Relaxed structures from a DFT study of Mo on Ru's site at the prismatic ⟨a⟩ edge dislocation in Ru (P63/mmc)

They can include metastable forms and reference structures, such as a clean host or a free molecule. Learned potentials proposed many of the starting structures, and made any amorphous part.

The defect in the dipole's cell (MoRu647), relaxed in PBEsol with the first 430 atoms held:
648
Lattice="36.5623 0 0 1.2785 27.9945 0 0 0 8.4954" pbc="T T T"
Ru 24.765 1.202 0.001
Ru 27.54 1.221 0.001
Ru 21.99 1.262 0.001
Ru 30.333 1.317 0.001
Ru 19.19 1.385 0.001
Ru 33.139 1.44 0.001
Ru 16.396 1.511 0.001
Ru 13.59 1.647 0.001
Ru 35.95 1.571 0.001
Ru 10.767 1.772 0.001
Ru 26.142 3.534 0.001
Ru 20.654 3.629 0.001
Ru 23.401 3.554 0.001
Ru 28.887 3.576 0.001
Ru 17.89 3.741 0.001
Ru 31.65 3.666 0.001
Ru 34.426 3.784 0.001
Ru 0.657 3.914 0.001
Ru 15.121 3.865 0.001
Ru 12.313 3.998 0.001
Ru 3.474 4.056 0.001
Ru 9.509 4.143 0.001
Ru 6.395 4.243 0.001
Ru 22.066 5.915 0.001
Ru 24.777 5.869 0.001
Ru 27.488 5.876 0.001
Ru 30.207 5.932 0.001
Ru 19.352 6 0.001
Ru 32.933 6.026 0.001
Ru 16.627 6.112 0.001
Ru 35.669 6.143 0.001
Ru 13.882 6.231 0.001
Ru 1.887 6.271 0.001
Ru 4.671 6.44 0
Ru 8.126 6.424 0.002
Ru 11.076 6.373 0.001
Ru 23.445 8.224 0.001
Ru 26.122 8.202 0.002
Ru 28.802 8.229 0.001
Ru 20.774 8.295 0.001
Ru 31.477 8.304 0.001
Ru 18.115 8.397 0.001
Ru 34.137 8.417 0.001
Ru 15.479 8.521 0.001
Ru 36.764 8.554 0.001
Ru 2.775 8.739 0.001
Ru 12.884 8.674 0.001
Ru 5.314 8.927 0
Ru 10.343 8.872 0.001
Ru 7.816 8.973 0
Ru 24.787 10.545 0.002
Ru 27.44 10.544 0.001
Ru 22.142 10.601 0.001
Ru 30.089 10.6 0.002
Ru 19.509 10.702 0.001
Ru 32.725 10.705 0.001
Ru 16.89 10.828 0.001
Ru 35.343 10.842 0.001
Ru 1.378 11.002 0.001
Ru 14.286 10.968 0.001
Ru 11.699 11.111 0
Ru 23.478 12.915 0.002
Ru 26.106 12.871 0.002
Ru 28.738 12.902 0.002
Ru 20.863 13.015 0.002
Ru 31.356 13.002 0.001
Ru 18.256 13.143 0.001
Ru 33.964 13.14 0.001
Ru 15.657 13.281 0.001
Ru 24.801 15.219 0.002
Ru 27.408 15.195 0.002
Ru 22.201 15.318 0.001
Ru 30.01 15.296 0.002
Ru 32.605 15.429 0.001
Ru 19.609 15.453 0.001
Ru 17.01 15.596 0.001
Ru 26.113 17.502 0.002
Ru 23.556 17.621 0.002
Ru 28.656 17.57 0.002
Ru 31.23 17.734 0.002
Ru 20.979 17.776 0.001
Ru 18.384 17.911 0.001
Ru 24.909 19.923 0.001
Ru 22.401 20.035 0.002
Ru 27.337 19.977 0.003
Ru 29.827 19.96 0.001
Ru 19.825 20.2 0.001
Ru 32.367 20.16 0.001
Ru 17.189 20.329 0.001
Ru 24.338 22.386 0.001
Ru 27.632 22.355 0.001
Ru 30.596 22.431 0.001
Ru 21.509 22.469 0.001
Ru 18.721 22.591 0.001
Ru 26.011 24.479 0.002
Ru 28.972 24.601 0.001
Ru 23.066 24.681 0.001
Ru 20.261 24.809 0.001
Ru 31.834 24.757 0.001
Ru 17.467 24.945 0.001
Ru 24.633 26.893 0.001
Ru 27.444 26.863 0.001
Ru 21.782 27.03 0.001
Ru 30.282 26.962 0.001
Ru 33.114 27.098 0.001
Ru 18.981 27.157 0.001
Ru 16.175 27.292 0.001
Ru 26.152 0.435 2.125
Ru 23.372 0.461 2.125
Ru 28.958 0.516 2.125
Ru 20.559 0.578 2.125
Ru 31.766 0.639 2.125
Ru 17.763 0.703 2.125
Ru 14.957 0.839 2.125
Ru 34.579 0.771 2.125
Ru 12.157 0.965 2.125
Ru 22.014 2.82 2.125
Ru 24.768 2.768 2.125
Ru 27.522 2.782 2.125
Ru 19.245 2.928 2.125
Ru 30.288 2.863 2.125
Ru 16.472 3.05 2.125
Ru 33.07 2.978 2.125
Ru 35.86 3.106 2.125
Ru 2.108 3.243 2.125
Ru 13.678 3.187 2.125
Ru 10.872 3.315 2.124
Ru 4.968 3.399 2.125
Ru 7.934 3.515 2.124
Ru 23.413 5.112 2.125
Ru 26.134 5.093 2.125
Ru 28.861 5.13 2.125
Ru 20.689 5.183 2.125
Ru 31.595 5.213 2.125
Ru 17.957 5.288 2.125
Ru 34.339 5.323 2.125
Ru 0.541 5.446 2.125
Ru 15.217 5.404 2.125
Ru 12.43 5.527 2.125
Ru 3.346 5.568 2.125
Ru 6.318 5.638 2.125
Ru 9.603 5.611 2.124
Ru 24.779 7.427 2.125
Ru 27.469 7.432 2.125
Ru 22.092 7.472 2.125
Ru 30.161 7.484 2.125
Ru 19.414 7.556 2.125
Ru 32.845 7.577 2.125
Ru 16.748 7.666 2.125
Ru 35.508 7.695 2.125
Ru 1.57 7.84 2.125
Ru 14.112 7.795 2.125
Ru 4.108 8.04 2.125
Ru 6.596 8.019 2.122
Ru 11.534 7.96 2.124
Ru 9.025 8.075 2.125
Ru 23.453 9.779 2.125
Ru 26.115 9.755 2.125
Ru 28.778 9.782 2.125
Ru 20.803 9.855 2.125
Ru 31.433 9.858 2.125
Ru 18.169 9.961 2.125
Ru 34.069 9.974 2.125
Ru 15.552 10.085 2.125
Ru 36.681 10.11 2.125
Ru 12.957 10.219 2.124
Ru 2.706 10.267 2.124
Ru 10.38 10.374 2.124
Ru 24.786 12.099 2.125
Ru 27.429 12.095 2.126
Ru 22.152 12.162 2.125
Ru 30.068 12.155 2.125
Ru 19.533 12.269 2.125
Ru 32.691 12.267 2.125
Ru 16.926 12.399 2.125
Ru 35.298 12.409 2.125
Ru 14.328 12.541 2.125
Ru 26.103 14.41 2.126
Ru 28.726 14.444 2.126
Ru 23.483 14.462 2.125
Ru 20.877 14.573 2.125
Ru 31.336 14.554 2.125
Ru 18.28 14.714 2.125
Ru 33.936 14.703 2.125
Ru 15.679 14.852 2.125
Ru 27.396 16.73 2.126
Ru 24.816 16.764 2.125
Ru 29.973 16.85 2.126
Ru 22.238 16.884 2.125
Ru 19.65 17.027 2.125
Ru 32.559 16.998 2.125
Ru 17.046 17.167 2.125
Ru 26.119 19.024 2.126
Ru 23.592 19.123 2.125
Ru 28.622 19.073 2.126
Ru 21.052 19.321 2.125
Ru 31.161 19.262 2.125
Ru 18.457 19.474 2.125
Ru 22.864 21.622 2.125
Ru 25.816 21.575 2.124
Ru 29.276 21.558 2.126
Ru 32.054 21.729 2.125
Ru 20.056 21.765 2.125
Ru 17.312 21.883 2.125
Ru 27.551 23.753 2.124
Ru 24.431 23.853 2.125
Ru 30.466 23.945 2.125
Ru 21.627 23.997 2.125
Ru 18.818 24.131 2.125
Ru 26.044 26.086 2.125
Ru 23.173 26.223 2.125
Ru 28.871 26.155 2.125
Ru 20.35 26.348 2.125
Ru 31.738 26.294 2.125
Ru 17.544 26.485 2.125
Ru 24.765 1.202 4.249
Ru 27.54 1.221 4.249
Ru 21.99 1.262 4.249
Ru 30.333 1.317 4.249
Ru 19.19 1.385 4.249
Ru 33.139 1.44 4.249
Ru 16.396 1.511 4.249
Ru 13.59 1.647 4.249
Ru 35.95 1.571 4.249
Ru 10.767 1.772 4.249
Ru 26.142 3.534 4.249
Ru 20.654 3.629 4.249
Ru 23.401 3.554 4.249
Ru 28.887 3.576 4.249
Ru 17.89 3.741 4.249
Ru 31.65 3.666 4.249
Ru 34.426 3.784 4.249
Ru 0.657 3.914 4.249
Ru 15.121 3.864 4.249
Ru 12.313 3.998 4.249
Ru 3.474 4.056 4.248
Ru 9.509 4.143 4.249
Ru 6.395 4.243 4.249
Ru 22.066 5.915 4.249
Ru 24.777 5.869 4.249
Ru 27.488 5.876 4.249
Ru 30.207 5.932 4.249
Ru 19.352 6 4.249
Ru 32.933 6.026 4.249
Ru 16.627 6.112 4.249
Ru 35.669 6.143 4.249
Ru 13.882 6.231 4.248
Ru 1.887 6.271 4.248
Ru 4.671 6.439 4.248
Ru 8.126 6.424 4.25
Ru 11.076 6.373 4.249
Ru 23.445 8.224 4.249
Ru 26.122 8.202 4.249
Ru 28.802 8.229 4.249
Ru 20.774 8.295 4.249
Ru 31.477 8.304 4.249
Ru 18.115 8.397 4.249
Ru 34.137 8.417 4.249
Ru 15.479 8.521 4.249
Ru 36.764 8.554 4.249
Ru 2.775 8.739 4.248
Ru 12.884 8.674 4.248
Ru 5.314 8.927 4.248
Ru 10.343 8.872 4.249
Ru 7.816 8.973 4.247
Ru 24.787 10.545 4.249
Ru 27.44 10.544 4.249
Ru 22.142 10.601 4.249
Ru 30.089 10.6 4.249
Ru 19.509 10.702 4.249
Ru 32.725 10.705 4.249
Ru 16.89 10.828 4.249
Ru 35.343 10.842 4.249
Ru 1.378 11.002 4.248
Ru 14.286 10.968 4.249
Ru 11.699 11.111 4.248
Ru 23.478 12.915 4.249
Ru 26.106 12.871 4.249
Ru 28.738 12.902 4.249
Ru 20.863 13.015 4.249
Ru 31.356 13.002 4.249
Ru 18.256 13.143 4.249
Ru 33.964 13.14 4.249
Ru 15.657 13.281 4.249
Ru 24.801 15.219 4.25
Ru 27.408 15.195 4.249
Ru 22.201 15.318 4.249
Ru 30.01 15.296 4.249
Ru 32.605 15.429 4.249
Ru 19.609 15.453 4.249
Ru 17.01 15.596 4.249
Ru 26.113 17.502 4.25
Ru 23.556 17.621 4.249
Ru 28.656 17.57 4.25
Ru 31.23 17.734 4.249
Ru 20.979 17.776 4.249
Ru 18.384 17.911 4.249
Ru 24.909 19.923 4.249
Ru 22.401 20.035 4.249
Ru 29.827 19.96 4.249
Ru 19.825 20.2 4.249
Ru 32.367 20.16 4.249
Ru 17.189 20.329 4.249
Ru 24.338 22.386 4.249
Ru 27.632 22.355 4.248
Ru 30.596 22.431 4.249
Ru 21.509 22.469 4.249
Ru 18.721 22.591 4.249
Ru 26.011 24.479 4.25
Ru 28.972 24.601 4.249
Ru 23.066 24.681 4.249
Ru 20.261 24.809 4.249
Ru 31.834 24.757 4.249
Ru 17.467 24.945 4.249
Ru 24.633 26.893 4.249
Ru 27.444 26.863 4.249
Ru 21.782 27.03 4.249
Ru 30.282 26.962 4.249
Ru 33.114 27.098 4.249
Ru 18.981 27.157 4.249
Ru 16.175 27.292 4.249
Ru 27.337 19.977 4.251
Ru 26.152 0.435 6.373
Ru 23.372 0.461 6.373
Ru 28.958 0.516 6.373
Ru 20.559 0.578 6.373
Ru 31.766 0.639 6.373
Ru 17.763 0.703 6.373
Ru 14.957 0.839 6.372
Ru 34.579 0.771 6.373
Ru 12.157 0.965 6.373
Ru 22.014 2.82 6.373
Ru 24.768 2.768 6.373
Ru 27.522 2.782 6.373
Ru 19.245 2.928 6.373
Ru 30.288 2.863 6.373
Ru 16.472 3.05 6.373
Ru 33.07 2.978 6.373
Ru 35.86 3.106 6.372
Ru 2.108 3.243 6.372
Ru 13.678 3.187 6.373
Ru 10.872 3.315 6.372
Ru 4.968 3.399 6.372
Ru 7.934 3.515 6.372
Ru 23.413 5.112 6.373
Ru 26.134 5.093 6.373
Ru 28.861 5.13 6.373
Ru 20.689 5.183 6.373
Ru 31.595 5.213 6.373
Ru 17.957 5.288 6.373
Ru 34.339 5.323 6.372
Ru 0.541 5.446 6.372
Ru 15.217 5.404 6.373
Ru 12.43 5.527 6.373
Ru 3.346 5.568 6.373
Ru 6.318 5.638 6.373
Ru 9.602 5.611 6.372
Ru 24.779 7.427 6.373
Ru 27.469 7.432 6.373
Ru 22.092 7.472 6.373
Ru 30.161 7.484 6.373
Ru 19.414 7.556 6.373
Ru 32.845 7.577 6.372
Ru 16.748 7.666 6.373
Ru 35.508 7.695 6.373
Ru 1.57 7.84 6.373
Ru 14.112 7.795 6.372
Ru 4.108 8.04 6.372
Ru 6.596 8.019 6.37
Ru 11.534 7.96 6.372
Ru 9.025 8.075 6.372
Ru 23.453 9.779 6.373
Ru 26.115 9.755 6.373
Ru 28.778 9.782 6.373
Ru 20.803 9.855 6.373
Ru 31.433 9.858 6.373
Ru 18.169 9.961 6.373
Ru 34.069 9.974 6.373
Ru 15.552 10.085 6.372
Ru 36.681 10.11 6.372
Ru 12.957 10.219 6.372
Ru 2.706 10.267 6.372
Ru 10.38 10.374 6.372
Ru 24.786 12.099 6.373
Ru 27.429 12.095 6.373
Ru 22.152 12.162 6.373
Ru 30.068 12.155 6.373
Ru 19.533 12.269 6.373
Ru 32.691 12.267 6.373
Ru 16.926 12.399 6.372
Ru 35.298 12.409 6.372
Ru 14.328 12.541 6.372
Ru 26.103 14.41 6.373
Ru 28.726 14.444 6.373
Ru 23.483 14.462 6.373
Ru 20.877 14.573 6.373
Ru 31.336 14.554 6.373
Ru 18.28 14.714 6.372
Ru 33.936 14.703 6.373
Ru 15.679 14.852 6.372
Ru 27.396 16.73 6.373
Ru 24.816 16.764 6.373
Ru 29.973 16.85 6.373
Ru 22.238 16.884 6.373
Ru 19.65 17.027 6.373
Ru 32.559 16.998 6.373
Ru 17.046 17.167 6.372
Ru 26.119 19.024 6.374
Ru 23.592 19.123 6.373
Ru 28.622 19.073 6.373
Ru 21.052 19.321 6.373
Ru 31.161 19.262 6.373
Ru 18.457 19.474 6.373
Ru 22.864 21.622 6.372
Ru 25.816 21.575 6.371
Ru 29.276 21.558 6.373
Ru 32.054 21.729 6.372
Ru 20.056 21.765 6.373
Ru 17.312 21.883 6.372
Ru 27.551 23.753 6.372
Ru 24.431 23.853 6.372
Ru 30.466 23.945 6.373
Ru 21.627 23.997 6.372
Ru 18.818 24.131 6.372
Ru 26.044 26.086 6.373
Ru 23.173 26.223 6.373
Ru 28.871 26.155 6.373
Ru 20.35 26.348 6.372
Ru 31.738 26.294 6.373
Ru 17.544 26.485 6.372
Ru 2.203 1.706 0.001
Ru 5.069 1.845 0.001
Ru 7.898 1.91 0.001
Ru 3.964 11.149 0
Ru 9.12 11.231 0.001
Ru 6.54 11.267 0
Ru 36.562 13.296 0.001
Ru 2.6 13.445 0.001
Ru 13.06 13.421 0.001
Ru 10.454 13.533 0.001
Ru 5.21 13.553 0.001
Ru 7.834 13.586 0.001
Ru 35.199 15.589 0.001
Ru 1.245 15.731 0.002
Ru 14.404 15.725 0.001
Ru 3.867 15.839 0.002
Ru 11.785 15.833 0.001
Ru 6.507 15.9 0.002
Ru 9.152 15.893 0.002
Ru 33.816 17.889 0.001
Ru 15.769 18.034 0.001
Ru 36.429 18.024 0.002
Ru 2.503 18.139 0.002
Ru 13.133 18.14 0.001
Ru 5.162 18.206 0.002
Ru 7.818 18.232 0.003
Ru 10.484 18.215 0.002
Ru 34.99 20.303 0.002
Ru 1.088 20.422 0.002
Ru 14.524 20.439 0.001
Ru 3.77 20.521 0.003
Ru 11.849 20.523 0.002
Ru 6.467 20.565 0.003
Ru 9.163 20.577 0.002
Ru 33.397 22.554 0.002
Ru 15.982 22.707 0.001
Ru 36.16 22.677 0.002
Ru 2.341 22.786 0.002
Ru 13.251 22.813 0.002
Ru 5.064 22.867 0.003
Ru 7.815 22.904 0.003
Ru 10.527 22.884 0.002
Ru 34.641 24.894 0.002
Ru 37.43 25.021 0.002
Ru 3.647 25.138 0.002
Ru 14.695 25.067 0.001
Ru 6.416 25.215 0.003
Ru 9.173 25.231 0.002
Ru 11.925 25.176 0.002
Ru 35.923 27.229 0.001
Ru 2.172 27.361 0.002
Ru 13.38 27.418 0.001
Ru 4.982 27.483 0.002
Ru 10.568 27.534 0.001
Ru 7.786 27.562 0.002
Ru 0.826 0.902 2.125
Ru 3.659 1.038 2.125
Ru 6.496 1.135 2.125
Ru 9.308 1.102 2.125
Ru 5.28 10.429 2.124
Ru 7.823 10.494 2.124
Ru 1.331 12.57 2.125
Ru 3.926 12.703 2.124
Ru 11.735 12.677 2.125
Ru 6.529 12.801 2.125
Ru 9.136 12.776 2.124
Ru 36.533 14.858 2.125
Ru 2.577 14.993 2.125
Ru 13.074 14.979 2.124
Ru 5.197 15.093 2.125
Ru 7.831 15.123 2.126
Ru 10.46 15.077 2.125
Ru 35.155 17.156 2.125
Ru 1.21 17.293 2.126
Ru 14.429 17.292 2.125
Ru 3.845 17.395 2.125
Ru 9.151 17.447 2.124
Ru 11.795 17.394 2.126
Ru 6.496 17.455 2.127
Ru 33.734 19.445 2.126
Ru 15.822 19.598 2.125
Ru 36.358 19.581 2.125
Ru 2.456 19.693 2.126
Ru 13.166 19.698 2.125
Ru 5.128 19.763 2.12
Ru 7.821 19.79 2.118
Ru 10.495 19.77 2.126
Ru 34.831 21.856 2.125
Ru 1.002 21.972 2.126
Ru 14.586 21.995 2.124
Ru 3.732 22.064 2.128
Ru 6.449 22.13 2.119
Ru 9.158 22.125 2.128
Ru 11.874 22.08 2.126
Ru 33.283 24.086 2.125
Ru 36.073 24.216 2.126
Ru 2.287 24.333 2.126
Ru 16.049 24.254 2.125
Ru 5.048 24.425 2.125
Ru 10.539 24.443 2.126
Ru 13.286 24.366 2.126
Ru 7.799 24.466 2.126
Ru 34.552 26.429 2.125
Ru 14.749 26.61 2.125
Ru 37.362 26.559 2.125
Ru 3.604 26.685 2.125
Ru 11.95 26.733 2.125
Ru 6.399 26.777 2.126
Ru 9.175 26.798 2.125
Ru 2.203 1.706 4.249
Ru 5.069 1.845 4.249
Ru 7.897 1.91 4.249
Ru 3.963 11.149 4.248
Ru 9.12 11.231 4.248
Ru 6.541 11.267 4.248
Ru 36.562 13.296 4.249
Ru 2.601 13.447 4.249
Ru 13.059 13.422 4.248
Ru 10.453 13.535 4.249
Ru 5.21 13.55 4.249
Ru 7.834 13.584 4.249
Ru 35.199 15.589 4.249
Ru 1.243 15.729 4.249
Ru 14.404 15.725 4.249
Ru 3.864 15.837 4.25
Ru 11.786 15.831 4.249
Ru 6.507 15.9 4.249
Ru 9.155 15.891 4.249
Ru 33.816 17.889 4.249
Ru 15.768 18.033 4.249
Ru 36.427 18.023 4.249
Ru 2.502 18.139 4.25
Ru 13.136 18.139 4.249
Ru 7.822 18.228 4.25
Ru 10.484 18.215 4.25
Ru 34.992 20.303 4.249
Ru 1.084 20.42 4.25
Ru 14.522 20.439 4.249
Ru 11.851 20.521 4.25
Mo 6.467 20.569 4.25
Ru 33.398 22.553 4.249
Ru 15.982 22.707 4.249
Ru 36.157 22.678 4.25
Ru 13.253 22.813 4.249
Ru 34.641 24.894 4.249
Ru 37.428 25.023 4.25
Ru 14.694 25.067 4.249
Ru 6.416 25.216 4.25
Ru 9.173 25.235 4.25
Ru 11.927 25.177 4.249
Ru 35.923 27.229 4.249
Ru 2.174 27.359 4.249
Ru 13.38 27.418 4.249
Ru 4.981 27.485 4.25
Ru 10.567 27.533 4.249
Ru 7.787 27.564 4.249
Ru 5.157 18.202 4.25
Ru 3.764 20.519 4.251
Ru 9.169 20.575 4.25
Ru 2.342 22.786 4.25
Ru 5.063 22.874 4.25
Ru 7.816 22.911 4.251
Ru 10.526 22.884 4.25
Ru 3.647 25.142 4.25
Ru 0.826 0.902 6.373
Ru 3.659 1.038 6.373
Ru 6.496 1.135 6.373
Ru 9.308 1.102 6.372
Ru 5.28 10.429 6.372
Ru 7.823 10.494 6.372
Ru 1.331 12.57 6.372
Ru 3.926 12.703 6.373
Ru 11.735 12.677 6.372
Ru 6.529 12.801 6.372
Ru 9.136 12.776 6.373
Ru 36.533 14.858 6.373
Ru 2.577 14.993 6.373
Ru 13.074 14.979 6.373
Ru 5.197 15.093 6.372
Ru 7.831 15.123 6.373
Ru 10.46 15.077 6.373
Ru 35.155 17.156 6.373
Ru 1.21 17.293 6.373
Ru 14.428 17.292 6.373
Ru 3.845 17.394 6.375
Ru 9.151 17.447 6.374
Ru 11.795 17.394 6.373
Ru 6.496 17.455 6.372
Ru 33.734 19.445 6.373
Ru 15.822 19.598 6.373
Ru 36.358 19.58 6.374
Ru 2.456 19.693 6.375
Ru 13.166 19.698 6.374
Ru 5.128 19.763 6.382
Ru 7.821 19.789 6.381
Ru 10.496 19.77 6.375
Ru 34.831 21.856 6.374
Ru 1.002 21.972 6.373
Ru 14.586 21.995 6.374
Ru 3.732 22.064 6.373
Ru 6.449 22.129 6.382
Ru 9.158 22.125 6.373
Ru 11.874 22.08 6.373
Ru 33.283 24.086 6.373
Ru 36.074 24.216 6.373
Ru 2.287 24.333 6.373
Ru 16.049 24.254 6.373
Ru 5.048 24.425 6.375
Ru 10.539 24.443 6.373
Ru 13.286 24.366 6.373
Ru 7.799 24.466 6.375
Ru 34.552 26.429 6.373
Ru 14.749 26.61 6.373
Ru 37.362 26.559 6.374
Ru 3.604 26.685 6.374
Ru 11.95 26.733 6.374
Ru 6.399 26.777 6.373
Ru 9.175 26.798 6.374

The defect in the perfect supercell (MoRu255), relaxed in PBEsol with the first 38 atoms held:
256
Lattice="21.528 0 0 10.764 18.6438 0 0 0 8.4954" pbc="T T T"
Ru 10.762 1.553 0
Ru 10.762 6.214 0
Ru 9.417 8.544 0
Ru 12.108 8.544 0
Ru 16.144 10.874 0
Ru 26.908 10.874 0
Ru 20.181 13.205 0
Ru 22.872 13.205 0
Ru 21.526 15.535 0
Ru 10.766 3.108 2.124
Ru 10.766 7.769 2.124
Ru 6.729 10.1 2.124
Ru 14.802 10.1 2.124
Ru 18.839 12.43 2.124
Ru 21.53 12.43 2.124
Ru 24.221 12.43 2.124
Ru 20.184 14.761 2.124
Ru 22.875 14.761 2.124
Ru 21.53 17.091 2.124
Ru 10.762 1.553 4.248
Ru 10.762 6.214 4.248
Ru 9.417 8.544 4.248
Ru 12.108 8.544 4.248
Ru 16.144 10.874 4.248
Ru 26.908 10.874 4.248
Ru 20.181 13.205 4.248
Ru 22.872 13.205 4.248
Ru 21.526 15.535 4.248
Ru 10.766 3.108 6.372
Ru 10.766 7.769 6.372
Ru 6.729 10.1 6.372
Ru 14.802 10.1 6.372
Ru 18.839 12.43 6.372
Ru 21.53 12.43 6.372
Ru 24.221 12.43 6.372
Ru 20.184 14.761 6.372
Ru 22.875 14.761 6.372
Ru 21.53 17.091 6.372
Ru 5.387 1.551 -0.001
Ru 8.07 1.553 0
Ru 13.453 1.552 0
Ru 16.136 1.55 0
Ru 18.821 1.557 0
Mo 21.524 1.552 0
Ru 4.036 3.885 -0.001
Ru 6.729 3.884 0
Ru 9.417 3.883 0
Ru 12.107 3.883 0
Ru 14.796 3.884 0
Ru 17.487 3.883 0.001
Ru 20.169 3.889 0.001
Ru 22.883 3.891 -0.001
Ru 5.383 6.215 0
Ru 8.072 6.214 0
Ru 13.452 6.213 0
Ru 16.141 6.214 0
Ru 18.832 6.221 0
Ru 21.526 6.214 0
Ru 24.22 6.221 0
Ru 6.726 8.544 0
Ru 14.798 8.544 0
Ru 17.49 8.543 0
Ru 20.18 8.546 0
Ru 22.872 8.547 0
Ru 25.562 8.543 0
Ru 8.07 10.874 0
Ru 10.762 10.874 0
Ru 13.453 10.874 0
Ru 18.835 10.874 0
Ru 21.526 10.875 0
Ru 24.216 10.874 0
Ru 9.416 13.202 0
Ru 12.107 13.202 0
Ru 14.798 13.205 0
Ru 17.49 13.205 0
Ru 25.562 13.204 0
Ru 28.253 13.205 0
Ru 10.761 15.533 0
Ru 13.458 15.529 0
Ru 16.146 15.534 0
Ru 18.836 15.535 0
Ru 24.216 15.535 0
Ru 26.905 15.533 0
Ru 29.594 15.529 0
Ru 12.107 17.853 0
Ru 14.799 17.866 0
Ru 17.492 17.865 0
Ru 20.18 17.865 0
Ru 22.871 17.865 0
Ru 25.559 17.864 0
Ru 28.251 17.864 0
Ru 30.942 17.851 -0.001
Ru 1.355 0.775 2.131
Ru 4.043 0.778 2.124
Ru 6.733 0.777 2.124
Ru 9.42 0.778 2.124
Ru 12.111 0.778 2.124
Ru 14.798 0.777 2.125
Ru 17.489 0.777 2.126
Ru 20.177 0.774 2.131
Ru 2.692 3.108 2.122
Ru 5.386 3.109 2.123
Ru 8.076 3.109 2.124
Ru 13.456 3.108 2.125
Ru 16.146 3.108 2.124
Ru 18.841 3.106 2.123
Ru 21.531 3.116 2.131
Ru 4.04 5.441 2.124
Ru 6.731 5.44 2.124
Ru 9.421 5.439 2.124
Ru 12.111 5.439 2.124
Ru 14.802 5.439 2.124
Ru 17.492 5.44 2.123
Ru 20.183 5.442 2.125
Ru 22.878 5.442 2.124
Ru 5.385 7.77 2.124
Ru 8.076 7.77 2.124
Ru 13.457 7.769 2.124
Ru 16.148 7.769 2.124
Ru 18.838 7.772 2.125
Ru 21.53 7.769 2.124
Ru 24.222 7.773 2.124
Ru 9.421 10.099 2.124
Ru 12.111 10.099 2.124
Ru 17.493 10.1 2.124
Ru 20.185 10.101 2.124
Ru 22.875 10.101 2.124
Ru 25.567 10.099 2.124
Ru 8.075 12.43 2.124
Ru 10.766 12.429 2.124
Ru 13.457 12.43 2.124
Ru 16.148 12.43 2.124
Ru 26.912 12.43 2.124
Ru 9.419 14.759 2.124
Ru 12.112 14.759 2.123
Ru 14.805 14.758 2.124
Ru 17.494 14.76 2.124
Ru 25.565 14.76 2.124
Ru 28.254 14.758 2.124
Ru 10.765 17.094 2.122
Ru 13.459 17.088 2.125
Ru 16.148 17.091 2.123
Ru 18.84 17.09 2.124
Ru 24.219 17.09 2.124
Ru 26.911 17.091 2.124
Ru 29.6 17.088 2.124
Ru 2.695 1.562 4.247
Ru 5.384 1.553 4.247
Ru 8.072 1.552 4.248
Ru 13.451 1.552 4.248
Ru 16.14 1.552 4.248
Ru 18.829 1.56 4.247
Ru 21.526 1.553 4.248
Ru 4.037 3.884 4.247
Ru 6.726 3.884 4.248
Ru 9.418 3.883 4.248
Ru 12.107 3.883 4.248
Ru 14.797 3.883 4.248
Ru 17.487 3.884 4.248
Ru 20.17 3.883 4.247
Ru 22.882 3.884 4.248
Ru 5.381 6.214 4.248
Ru 8.072 6.214 4.248
Ru 13.452 6.214 4.248
Ru 16.143 6.214 4.248
Ru 18.833 6.216 4.248
Ru 21.526 6.214 4.247
Ru 24.22 6.217 4.247
Ru 6.726 8.544 4.248
Ru 14.798 8.544 4.248
Ru 17.489 8.544 4.248
Ru 20.181 8.544 4.248
Ru 22.871 8.544 4.248
Ru 25.563 8.545 4.248
Ru 8.071 10.873 4.248
Ru 10.762 10.873 4.248
Ru 13.453 10.874 4.248
Ru 18.835 10.875 4.248
Ru 21.526 10.875 4.248
Ru 24.217 10.875 4.248
Ru 9.416 13.204 4.247
Ru 12.107 13.204 4.247
Ru 14.799 13.204 4.248
Ru 17.49 13.204 4.248
Ru 25.562 13.204 4.248
Ru 28.253 13.204 4.248
Ru 10.762 15.533 4.247
Ru 13.454 15.532 4.247
Ru 16.144 15.536 4.248
Ru 18.836 15.535 4.248
Ru 24.216 15.535 4.248
Ru 26.907 15.535 4.248
Ru 29.597 15.531 4.247
Ru 12.103 17.857 4.247
Ru 14.799 17.866 4.247
Ru 17.489 17.865 4.247
Ru 20.181 17.866 4.248
Ru 22.87 17.866 4.248
Ru 25.562 17.865 4.248
Ru 28.252 17.865 4.247
Ru 30.948 17.856 4.248
Ru 1.355 0.774 6.363
Ru 4.043 0.778 6.37
Ru 6.733 0.777 6.371
Ru 9.42 0.778 6.372
Ru 12.112 0.778 6.372
Ru 14.799 0.777 6.371
Ru 17.489 0.777 6.371
Ru 20.178 0.775 6.364
Ru 2.691 3.108 6.373
Ru 5.386 3.109 6.372
Ru 8.076 3.109 6.371
Ru 13.456 3.108 6.371
Ru 16.146 3.108 6.372
Ru 18.841 3.107 6.374
Ru 21.53 3.117 6.363
Ru 4.04 5.441 6.372
Ru 6.731 5.44 6.372
Ru 9.421 5.439 6.372
Ru 12.111 5.439 6.372
Ru 14.802 5.439 6.372
Ru 17.492 5.44 6.372
Ru 20.183 5.442 6.372
Ru 22.878 5.443 6.37
Ru 5.385 7.77 6.371
Ru 8.076 7.77 6.372
Ru 13.457 7.769 6.372
Ru 16.147 7.769 6.372
Ru 18.838 7.773 6.371
Ru 21.53 7.769 6.372
Ru 24.222 7.773 6.371
Ru 9.421 10.099 6.372
Ru 12.111 10.1 6.372
Ru 17.493 10.099 6.372
Ru 20.185 10.101 6.372
Ru 22.875 10.101 6.372
Ru 25.566 10.1 6.372
Ru 8.075 12.43 6.371
Ru 10.766 12.429 6.372
Ru 13.457 12.43 6.371
Ru 16.148 12.43 6.372
Ru 26.912 12.43 6.372
Ru 9.419 14.759 6.372
Ru 12.112 14.759 6.372
Ru 14.805 14.758 6.371
Ru 17.495 14.76 6.372
Ru 25.565 14.76 6.371
Ru 28.255 14.758 6.371
Ru 10.766 17.093 6.373
Ru 13.459 17.088 6.371
Ru 16.148 17.091 6.372
Ru 18.84 17.09 6.371
Ru 24.22 17.09 6.371
Ru 26.911 17.091 6.372
Ru 29.6 17.088 6.37
Ru 2.701 1.56 8.495
